Relaxed surfaces of Al2NiCo3Si4 (P3m1)

Miller indices refer to the conventional cell with roughly a = 3.9 Å, c = 9.3 Å. A slab's termination, or an adsorbate's site, needn't be the most stable one. Unless it was free, the lattice is the bulk crystal's, which may come from another functional.

A (11-20) slab (10 Al, 15 Co, 5 Ni and 20 Si atoms), relaxed in RPBE:
50
Lattice="6.8996 0 0 0 9.2767 0 0 0 21.9869" pbc="T T F"
Al 6.891 9.181 6.841
Al 0.003 4.643 6.888
Ni 2.305 0.718 7.043
Si 4.558 1.632 6.989
Si 2.376 3.04 7.072
Co 4.592 3.916 7.08
Co 2.313 5.356 7.075
Si 4.539 6.26 7.08
Si 2.369 7.634 7.07
Co 4.58 8.577 7.058
Si 1.14 1.629 8.944
Si 5.75 7.662 8.947
Ni 5.774 0.761 9.03
Si 5.745 3.065 8.955
Co 1.126 3.878 9.032
Al 3.45 4.655 9.03
Co 5.778 5.404 9.031
Si 1.147 6.254 8.958
Co 1.119 8.563 9.014
Al 3.448 9.202 9.009
Ni 2.303 0.771 10.993
Si 4.617 1.637 10.993
Si 2.271 3.062 10.993
Co 4.592 3.875 10.993
Al 0.001 4.653 10.993
Co 2.308 5.413 10.993
Si 4.633 6.268 10.993
Si 2.278 7.655 10.993
Co 4.583 8.56 10.993
Al 6.893 9.159 10.993
Ni 5.774 0.761 12.957
Si 1.14 1.629 13.043
Si 5.745 3.065 13.032
Co 1.126 3.878 12.955
Al 3.45 4.655 12.957
Co 5.778 5.404 12.956
Si 1.147 6.254 13.029
Si 5.75 7.662 13.04
Co 1.119 8.563 12.973
Al 3.448 9.202 12.978
Ni 2.305 0.718 14.944
Si 2.376 3.04 14.915
Co 4.592 3.916 14.907
Co 2.313 5.356 14.912
Si 4.539 6.26 14.907
Si 2.369 7.634 14.917
Co 4.58 8.577 14.929
Si 4.558 1.632 14.998
Al 0.003 4.643 15.099
Al 6.891 9.181 15.146

A (11-20) slab with H added as an adsorbate (10 Al, 15 Co, 1 H, 5 Ni and 20 Si atoms), relaxed in RPBE with the first 30 atoms held:
51
Lattice="6.8996 0 0 0 9.2767 0 0 0 21.9869" pbc="T T F"
Al 0.003 4.643 5.638
Al 6.891 9.181 5.591
Si 4.558 1.632 5.739
Ni 2.305 0.718 5.793
Si 2.376 3.04 5.822
Co 4.592 3.916 5.83
Co 2.313 5.356 5.825
Si 4.539 6.26 5.83
Si 2.369 7.634 5.82
Co 4.58 8.577 5.808
Si 1.14 1.629 7.694
Si 5.745 3.065 7.705
Si 1.147 6.254 7.708
Si 5.75 7.662 7.697
Ni 5.774 0.761 7.78
Co 1.126 3.878 7.782
Al 3.45 4.655 7.78
Co 5.778 5.404 7.781
Co 1.119 8.563 7.764
Al 3.448 9.202 7.759
Ni 2.303 0.771 9.743
Si 4.617 1.637 9.743
Si 2.271 3.062 9.743
Co 4.592 3.875 9.743
Al 0.001 4.653 9.743
Co 2.308 5.413 9.743
Si 4.633 6.268 9.743
Si 2.278 7.655 9.743
Co 4.583 8.56 9.743
Al 6.893 9.159 9.743
Ni 5.783 0.761 11.71
Co 1.124 3.875 11.719
Al 3.439 4.68 11.713
Co 5.778 5.403 11.717
Si 1.137 6.249 11.743
Co 1.126 8.553 11.733
Al 3.455 9.224 11.717
Si 1.14 1.626 11.776
Si 5.726 3.062 11.766
Si 5.742 7.661 11.788
Si 2.382 3.029 13.618
Si 2.41 7.652 13.613
Ni 2.305 0.715 13.695
Si 4.555 1.631 13.742
Co 4.564 3.92 13.658
Co 2.251 5.383 13.734
Si 4.533 6.256 13.682
Co 4.582 8.579 13.671
Al 6.87 4.598 13.816
Al 6.892 9.205 13.892
H 1.081 5.647 14.798

A (11-20) slab with H added as an adsorbate (10 Al, 15 Co, 1 H, 5 Ni and 20 Si atoms), relaxed in RPBE with the first 30 atoms held:
51
Lattice="6.8996 0 0 0 9.2767 0 0 0 21.9869" pbc="T T F"
Al 0.003 4.643 5.638
Al 6.891 9.181 5.591
Si 4.558 1.632 5.739
Ni 2.305 0.718 5.793
Si 2.376 3.04 5.822
Co 4.592 3.916 5.83
Co 2.313 5.356 5.825
Si 4.539 6.26 5.83
Si 2.369 7.634 5.82
Co 4.58 8.577 5.808
Si 1.14 1.629 7.694
Si 5.745 3.065 7.705
Si 1.147 6.254 7.708
Si 5.75 7.662 7.697
Ni 5.774 0.761 7.78
Co 1.126 3.878 7.782
Al 3.45 4.655 7.78
Co 5.778 5.404 7.781
Co 1.119 8.563 7.764
Al 3.448 9.202 7.759
Ni 2.303 0.771 9.743
Si 4.617 1.637 9.743
Si 2.271 3.062 9.743
Co 4.592 3.875 9.743
Al 0.001 4.653 9.743
Co 2.308 5.413 9.743
Si 4.633 6.268 9.743
Si 2.278 7.655 9.743
Co 4.583 8.56 9.743
Al 6.893 9.159 9.743
Ni 5.777 0.761 11.726
Co 1.131 3.872 11.708
Al 3.456 4.678 11.7
Co 5.784 5.403 11.703
Co 1.115 8.563 11.741
Al 3.438 9.244 11.739
Si 1.139 1.624 11.762
Si 5.743 3.062 11.782
Si 1.138 6.25 11.753
Si 5.732 7.657 11.78
Si 2.408 3.052 13.6
Si 2.385 7.614 13.576
Co 4.597 3.913 13.653
Co 2.312 5.351 13.66
Si 4.542 6.252 13.67
Co 4.562 8.57 13.683
Ni 2.242 0.742 13.762
Si 4.547 1.624 13.779
Al 0.005 4.658 13.839
Al 6.864 9.162 13.884
H 1.111 0.779 14.933

A (11-20) slab with H added as an adsorbate (10 Al, 15 Co, 1 H, 5 Ni and 20 Si atoms), relaxed in RPBE with the first 30 atoms held:
51
Lattice="6.8996 0 0 0 9.2767 0 0 0 21.9869" pbc="T T F"
Al 0.003 4.643 5.638
Al 6.891 9.181 5.591
Si 4.558 1.632 5.739
Ni 2.305 0.718 5.793
Si 2.376 3.04 5.822
Co 4.592 3.916 5.83
Co 2.313 5.356 5.825
Si 4.539 6.26 5.83
Si 2.369 7.634 5.82
Co 4.58 8.577 5.808
Si 1.14 1.629 7.694
Si 5.745 3.065 7.705
Si 1.147 6.254 7.708
Si 5.75 7.662 7.697
Ni 5.774 0.761 7.78
Co 1.126 3.878 7.782
Al 3.45 4.655 7.78
Co 5.778 5.404 7.781
Co 1.119 8.563 7.764
Al 3.448 9.202 7.759
Ni 2.303 0.771 9.743
Si 4.617 1.637 9.743
Si 2.271 3.062 9.743
Co 4.592 3.875 9.743
Al 0.001 4.653 9.743
Co 2.308 5.413 9.743
Si 4.633 6.268 9.743
Si 2.278 7.655 9.743
Co 4.583 8.56 9.743
Al 6.893 9.159 9.743
Ni 5.772 0.765 11.719
Si 1.14 1.632 11.724
Co 1.133 3.871 11.739
Al 3.456 4.695 11.7
Co 5.779 5.405 11.706
Co 1.119 8.577 11.736
Al 3.443 9.22 11.734
Si 5.736 3.07 11.779
Si 1.141 6.263 11.768
Si 5.734 7.663 11.777
Si 2.394 3.068 13.631
Ni 2.239 0.727 13.73
Si 4.606 1.635 13.728
Co 4.573 3.917 13.663
Co 2.31 5.371 13.662
Si 4.533 6.269 13.671
Si 2.365 7.644 13.664
Co 4.565 8.588 13.687
Al 6.89 4.677 13.843
Al 6.875 9.101 13.888
H 1.728 1.895 14.716

A (11-20) slab with N added as an adsorbate (10 Al, 15 Co, 1 N, 5 Ni and 20 Si atoms), relaxed in RPBE with the first 30 atoms held:
51
Lattice="6.8996 0 0 0 9.2767 0 0 0 21.9869" pbc="T T F"
Al 0.003 4.643 5.638
Al 6.891 9.181 5.591
Si 4.558 1.632 5.739
Ni 2.305 0.718 5.793
Si 2.376 3.04 5.822
Co 4.592 3.916 5.83
Co 2.313 5.356 5.825
Si 4.539 6.26 5.83
Si 2.369 7.634 5.82
Co 4.58 8.577 5.808
Si 1.14 1.629 7.694
Si 5.745 3.065 7.705
Si 1.147 6.254 7.708
Si 5.75 7.662 7.697
Ni 5.774 0.761 7.78
Co 1.126 3.878 7.782
Al 3.45 4.655 7.78
Co 5.778 5.404 7.781
Co 1.119 8.563 7.764
Al 3.448 9.202 7.759
Ni 2.303 0.771 9.743
Si 4.617 1.637 9.743
Si 2.271 3.062 9.743
Co 4.592 3.875 9.743
Al 0.001 4.653 9.743
Co 2.308 5.413 9.743
Si 4.633 6.268 9.743
Si 2.278 7.655 9.743
Co 4.583 8.56 9.743
Al 6.893 9.159 9.743
Ni 5.772 0.772 11.712
Co 1.126 3.889 11.706
Al 3.443 4.651 11.698
Co 5.779 5.407 11.694
Al 3.453 9.171 11.722
Si 1.167 1.653 11.772
Si 5.753 3.073 11.794
Si 1.15 6.269 11.769
Si 5.76 7.664 11.789
Co 1.085 8.589 11.765
Ni 2.398 0.787 13.647
Co 4.586 3.978 13.649
Si 4.517 6.273 13.583
Si 2.377 3.075 13.705
Co 2.307 5.375 13.658
Si 2.354 7.655 13.664
Co 4.584 8.535 13.682
Si 4.601 1.742 13.846
Al 0 4.67 13.846
Al 0.171 0.049 13.941
N 5.525 0.587 14.749

A (11-20) slab with N added as an adsorbate (10 Al, 15 Co, 1 N, 5 Ni and 20 Si atoms), relaxed in RPBE with the first 30 atoms held:
51
Lattice="6.8996 0 0 0 9.2767 0 0 0 21.9869" pbc="T T F"
Al 0.003 4.643 5.638
Al 6.891 9.181 5.591
Si 4.558 1.632 5.739
Ni 2.305 0.718 5.793
Si 2.376 3.04 5.822
Co 4.592 3.916 5.83
Co 2.313 5.356 5.825
Si 4.539 6.26 5.83
Si 2.369 7.634 5.82
Co 4.58 8.577 5.808
Si 1.14 1.629 7.694
Si 5.745 3.065 7.705
Si 1.147 6.254 7.708
Si 5.75 7.662 7.697
Ni 5.774 0.761 7.78
Co 1.126 3.878 7.782
Al 3.45 4.655 7.78
Co 5.778 5.404 7.781
Co 1.119 8.563 7.764
Al 3.448 9.202 7.759
Ni 2.303 0.771 9.743
Si 4.617 1.637 9.743
Si 2.271 3.062 9.743
Co 4.592 3.875 9.743
Al 0.001 4.653 9.743
Co 2.308 5.413 9.743
Si 4.633 6.268 9.743
Si 2.278 7.655 9.743
Co 4.583 8.56 9.743
Al 6.893 9.159 9.743
Ni 5.774 0.749 11.707
Co 1.121 3.872 11.73
Al 3.44 4.673 11.697
Si 1.145 6.257 11.749
Co 1.117 8.562 11.714
Al 3.455 9.214 11.715
Si 1.12 1.621 11.799
Si 5.709 3.041 11.754
Co 5.812 5.382 11.759
Si 5.747 7.651 11.771
Co 4.516 3.849 13.614
Si 4.549 6.244 13.626
Si 2.397 7.623 13.582
Ni 2.302 0.652 13.684
Si 2.339 2.938 13.72
Co 2.309 5.391 13.662
Co 4.58 8.563 13.674
Si 4.541 1.596 13.796
Al 6.734 4.445 13.931
Al 6.884 9.142 13.887
N 1.442 4.052 14.726

A (11-20) slab with N added as an adsorbate (10 Al, 15 Co, 1 N, 5 Ni and 20 Si atoms), relaxed in RPBE with the first 30 atoms held:
51
Lattice="6.8996 0 0 0 9.2767 0 0 0 21.9869" pbc="T T F"
Al 0.003 4.643 5.638
Al 6.891 9.181 5.591
Si 4.558 1.632 5.739
Ni 2.305 0.718 5.793
Si 2.376 3.04 5.822
Co 4.592 3.916 5.83
Co 2.313 5.356 5.825
Si 4.539 6.26 5.83
Si 2.369 7.634 5.82
Co 4.58 8.577 5.808
Si 1.14 1.629 7.694
Si 5.745 3.065 7.705
Si 1.147 6.254 7.708
Si 5.75 7.662 7.697
Ni 5.774 0.761 7.78
Co 1.126 3.878 7.782
Al 3.45 4.655 7.78
Co 5.778 5.404 7.781
Co 1.119 8.563 7.764
Al 3.448 9.202 7.759
Ni 2.303 0.771 9.743
Si 4.617 1.637 9.743
Si 2.271 3.062 9.743
Co 4.592 3.875 9.743
Al 0.001 4.653 9.743
Co 2.308 5.413 9.743
Si 4.633 6.268 9.743
Si 2.278 7.655 9.743
Co 4.583 8.56 9.743
Al 6.893 9.159 9.743
Ni 5.802 0.74 11.747
Co 1.12 3.875 11.691
Al 3.457 4.662 11.695
Co 5.777 5.392 11.704
Co 1.091 8.555 11.743
Al 3.425 9.207 11.716
Si 1.137 1.631 11.784
Si 5.741 3.051 11.768
Si 1.137 6.245 11.785
Si 5.704 7.638 11.768
Si 2.397 3.032 13.584
Co 2.319 5.297 13.638
Co 4.501 8.521 13.635
Ni 2.33 0.771 13.697
Si 4.576 1.615 13.708
Co 4.602 3.902 13.654
Si 4.529 6.232 13.692
Al 0.007 4.624 13.845
Si 2.334 7.537 13.76
Al 6.704 9.027 13.992
N 1.412 8.635 14.731
